Relaxed structures: P63mc MgTe(10-10) on R-3 CaPdF6(10-11)

3 cells of MgTe(10-10) on 4 of CaPdF6(10-11), with [1-213] along [2-31-1]; the film is strained by +5.0% and −3.0% in the plane and −0.8% along its normal. The learned potential PET-MAD placed the film on the substrate, for up to three pairs of terminations. DFT then relaxed up to 6 Å on each side of the interface, with the rest of the substrate held and the rest of the film rigid, and the same atoms of each slab alone.

The interface (20 Ca, 120 F, 30 Mg, 20 Pd and 30 Te atoms), relaxed in r2SCAN+rVV10:
220
Lattice="-7.5871 -5.113 0 5.058 -10.226 0 0 0 51.84" pbc="T T F"
F -0.969 -7.567 6.536
F -3.498 -2.454 6.536
F -2.026 -12.536 6.802
F -4.555 -7.423 6.802
F 0.936 -9.514 6.99
F -1.593 -4.401 6.99
Ca -0.113 -11.476 7.435
Ca -2.642 -6.363 7.435
F -4.126 -10.018 7.63
F -6.655 -4.905 7.63
F 1.333 -6.855 7.762
F -1.196 -1.742 7.762
Pd 0.066 -8.182 8.048
Pd -2.463 -3.069 8.048
F 3.434 -9.089 8.126
F 0.905 -3.976 8.126
Pd -2.37 -13.596 8.395
F -1.207 -9.708 8.367
Pd -4.899 -8.483 8.395
F -3.736 -4.595 8.367
F -0.565 -13.122 8.895
F -3.094 -8.009 8.895
F 1.662 -11.88 9.029
F -0.868 -6.767 9.029
F -3.062 -12.004 9.25
F -5.591 -6.891 9.25
F 0.95 -8.87 9.589
F -1.579 -3.757 9.589
F -2.417 -14.556 10.036
F -4.946 -9.443 10.036
Ca -2.649 -10.057 10.215
Ca 2.74 -10.101 10.185
Ca 0.211 -4.988 10.185
Ca -5.178 -4.944 10.215
F -0.718 -11.264 10.726
F 1.766 -6.491 10.652
F -3.247 -6.151 10.726
F -0.762 -1.378 10.652
F -1.682 -8.383 11.402
F -4.211 -3.27 11.402
F 3.386 -8.408 11.492
F 0.856 -3.295 11.492
F -3.514 -10.94 12.104
F 1.544 -10.94 12.104
F -6.043 -5.826 12.104
F -0.985 -5.827 12.104
Pd 0 -12.048 12.334
Pd -2.529 -6.935 12.334
Pd 2.529 -6.935 12.334
Pd 0 -1.822 12.334
F -1.544 -13.156 12.564
F -4.073 -8.043 12.564
F 0.985 -8.043 12.564
F -1.544 -2.93 12.564
F -0.855 -10.599 13.247
F 4.203 -10.599 13.247
F -3.384 -5.486 13.247
F 1.674 -5.486 13.247
F 0.689 -12.733 13.983
F -1.84 -7.62 13.983
F 3.218 -7.62 13.983
F 0.689 -2.507 13.983
Ca -2.529 -13.979 14.433
Ca -5.058 -8.866 14.433
Ca 0 -8.866 14.433
Ca -2.529 -3.753 14.433
F -3.218 -10.111 14.883
F 1.84 -10.111 14.883
F -5.747 -4.998 14.883
F -0.689 -4.998 14.883
F -1.674 -12.246 15.619
F -4.203 -7.133 15.619
F 0.855 -7.133 15.619
F -1.674 -2.02 15.619
F -0.985 -9.688 16.302
F 4.073 -9.688 16.302
F -3.514 -4.575 16.302
F 1.544 -4.575 16.302
Pd -2.529 -10.797 16.532
Pd 2.529 -10.797 16.532
Pd -5.058 -5.684 16.532
Pd 0 -5.684 16.532
F -4.073 -11.905 16.762
F 0.985 -11.905 16.762
F -6.602 -6.792 16.762
F -1.544 -6.792 16.762
F -3.384 -9.348 17.445
F 1.674 -9.348 17.445
F -5.913 -4.235 17.445
F -0.855 -4.235 17.445
F -1.84 -11.482 18.181
F -4.369 -6.369 18.181
F 0.689 -6.369 18.181
F -1.84 -1.256 18.181
Ca 0 -12.728 18.631
Ca -2.529 -7.615 18.631
Ca 2.529 -7.615 18.631
Ca 0 -2.502 18.631
F -0.689 -8.861 19.081
F 4.369 -8.861 19.081
F -3.218 -3.748 19.081
F 1.84 -3.748 19.081
F -4.203 -10.995 19.817
F 0.855 -10.995 19.817
F -6.732 -5.882 19.817
F -1.674 -5.882 19.817
F -0.985 -13.551 20.5
F -3.514 -8.438 20.5
F 1.544 -8.438 20.5
F -0.985 -3.325 20.5
Pd -2.529 -14.659 20.73
Pd -5.058 -9.546 20.73
Pd 0 -9.546 20.73
Pd -2.529 -4.433 20.73
F -1.544 -10.654 20.96
F 3.514 -10.654 20.96
F -4.073 -5.541 20.96
F 0.985 -5.541 20.96
F -3.399 -13.21 21.586
F -5.99 -8.123 21.572
F -0.83 -8.085 21.636
F -3.372 -3.018 21.718
F -6.743 -5.022 22.315
F 0.728 -10.258 22.358
F -4.381 -10.083 22.419
F -1.834 -5.125 22.393
Ca -2.674 -11.469 22.82
Ca -5.094 -6.546 22.832
Ca 2.601 -11.515 22.878
Ca 0.493 -6.697 22.935
F 2.708 -7.208 23.418
F 0.406 -1.703 23.722
F -1.592 -13.007 23.9
F 3.495 -9.902 24.028
F -2.632 -7.185 23.968
F -5.01 -8.28 24.337
F 0.146 -8.33 24.317
F -1.801 -2.92 24.381
F -0.115 -5.359 24.515
F 0.845 -11.763 24.59
F -2.034 -10.528 24.702
F -4.465 -5.437 24.676
Ca -2.197 -5.08 24.767
Pd 2.724 -8.395 24.974
Pd -0.299 -13.243 25.299
Pd -0.042 -2.62 25.32
Pd -3.368 -8.382 25.355
Ca -0.165 -9.964 25.638
F 1.923 -6.876 25.956
F -6.494 -4.47 26.23
F 2.719 -9.534 26.605
F -1.649 -8.394 26.6
F -6.032 -7.133 26.599
Mg -4.786 -5.549 26.585
F -4.027 -3.67 26.619
F -4.21 -9.523 26.773
F -2.85 -6.072 26.8
F -0.594 -3.59 26.967
Mg -4.513 -11.298 27.246
F -3.131 -12.552 27.282
Mg 4.513 -9.36 27.281
F -0.005 -10.557 27.812
Mg -1.723 -7.097 28.02
Mg 0.413 -2.45 28.148
F -0.534 -0.846 28.1
Te 1.266 -7.092 29.28
Mg -0.428 -11.037 29.528
Te -4.944 -5.772 29.526
Te -2.882 -9.375 29.586
Te -1.452 -13.714 29.729
Te -2.035 -4.818 29.738
Te 0.826 -4.412 30.178
Mg 1.872 -7.96 32.034
Te 0.633 -10.495 32.082
Te -3.408 -8.627 32.206
Mg -2.192 -6.062 32.153
Te -0.232 -1.98 32.169
Mg -6.523 -4.657 32.258
Te -3.169 -13.037 33.481
Mg -1.87 -10.537 33.474
Te 0.203 -6.22 33.481
Te -4.012 -4.515 33.481
Mg 1.502 -3.72 33.474
Mg -2.713 -2.015 33.474
Te 2.732 -11.333 36.087
Te -1.483 -9.628 36.087
Mg 4.032 -8.832 36.092
Te -5.698 -7.924 36.087
Mg -0.183 -7.128 36.092
Mg -4.398 -5.423 36.092
Te -1.061 -13.889 37.394
Mg 0.238 -11.389 37.387
Mg -3.977 -9.685 37.387
Te 2.311 -7.072 37.394
Te -1.904 -5.367 37.394
Mg -0.605 -2.868 37.387
Te 0.625 -10.48 40
Te -3.59 -8.776 40
Mg 1.924 -7.98 40.005
Mg -2.291 -6.276 40.005
Mg -6.506 -4.571 40.005
Te -0.218 -1.959 40
Mg -1.882 -10.577 41.242
Mg 1.49 -3.76 41.242
Mg -2.725 -2.056 41.242
Te -3.186 -13.069 41.337
Te 0.186 -6.252 41.337
Te -4.029 -4.548 41.337
Te 2.711 -11.42 43.892
Te -1.504 -9.716 43.892
Te -5.719 -8.011 43.892
Mg 4.07 -8.851 44.025
Mg -0.145 -7.147 44.025
Mg -4.36 -5.443 44.025
Mg 0.051 -11.894 44.546
Mg -4.164 -10.19 44.546
Mg -0.792 -3.373 44.546
Te -1.117 -14.129 45.424
Te 2.255 -7.312 45.424
Te -1.96 -5.607 45.424

The strained slab of P63mc MgTe(10-10) alone (30 Mg and 30 Te atoms), relaxed in r2SCAN+rVV10:
60
Lattice="-7.5871 -5.113 0 5.058 -10.226 0 0 0 30.72" pbc="T T F"
Te 2.037 -11.53 6.678
Te -2.178 -9.827 6.679
Te 1.194 -3.009 6.678
Mg 3.204 -9.297 7.556
Mg -1.012 -7.593 7.557
Mg -5.227 -5.887 7.555
Mg -0.366 -11.369 8.076
Mg -4.58 -9.664 8.075
Mg -1.208 -2.846 8.075
Te -1.723 -13.938 8.206
Te 1.65 -7.12 8.206
Te -2.567 -5.415 8.205
Te -0.03 -10.47 10.763
Te -4.245 -8.765 10.762
Te -0.873 -1.948 10.762
Mg -2.1 -14.794 10.856
Mg 1.272 -7.977 10.856
Mg -2.943 -6.272 10.856
Mg 1.708 -12.198 12.092
Mg -2.507 -10.494 12.092
Te 3.781 -7.881 12.099
Te -0.434 -6.176 12.099
Te -4.649 -4.472 12.099
Mg 0.865 -3.676 12.092
Te 2.096 -11.29 14.705
Te -2.119 -9.585 14.705
Mg 3.395 -8.789 14.71
Mg -0.82 -7.085 14.71
Mg -5.035 -5.38 14.71
Te 1.253 -2.768 14.705
Te -1.698 -13.846 16.012
Mg -0.399 -11.346 16.005
Mg -4.614 -9.642 16.005
Te 1.674 -7.029 16.012
Te -2.541 -5.324 16.012
Mg -1.242 -2.824 16.005
Mg -2.085 -14.754 18.623
Te -0.012 -10.437 18.618
Te -4.227 -8.733 18.618
Mg 1.287 -7.937 18.623
Mg -2.928 -6.232 18.623
Te -0.855 -1.916 18.618
Mg 1.696 -12.239 19.86
Mg -2.519 -10.534 19.86
Mg 0.853 -3.717 19.86
Te 3.764 -7.913 19.955
Te -0.451 -6.209 19.955
Te -4.666 -4.505 19.955
Te 2.074 -11.377 22.51
Te -2.141 -9.672 22.51
Te 1.231 -2.855 22.51
Mg 3.433 -8.808 22.642
Mg -0.782 -7.104 22.642
Mg -4.997 -5.399 22.642
Mg -0.586 -11.851 23.164
Mg -4.801 -10.147 23.164
Mg -1.429 -3.33 23.164
Te -1.754 -14.086 24.042
Te 1.618 -7.268 24.042
Te -2.597 -5.564 24.042
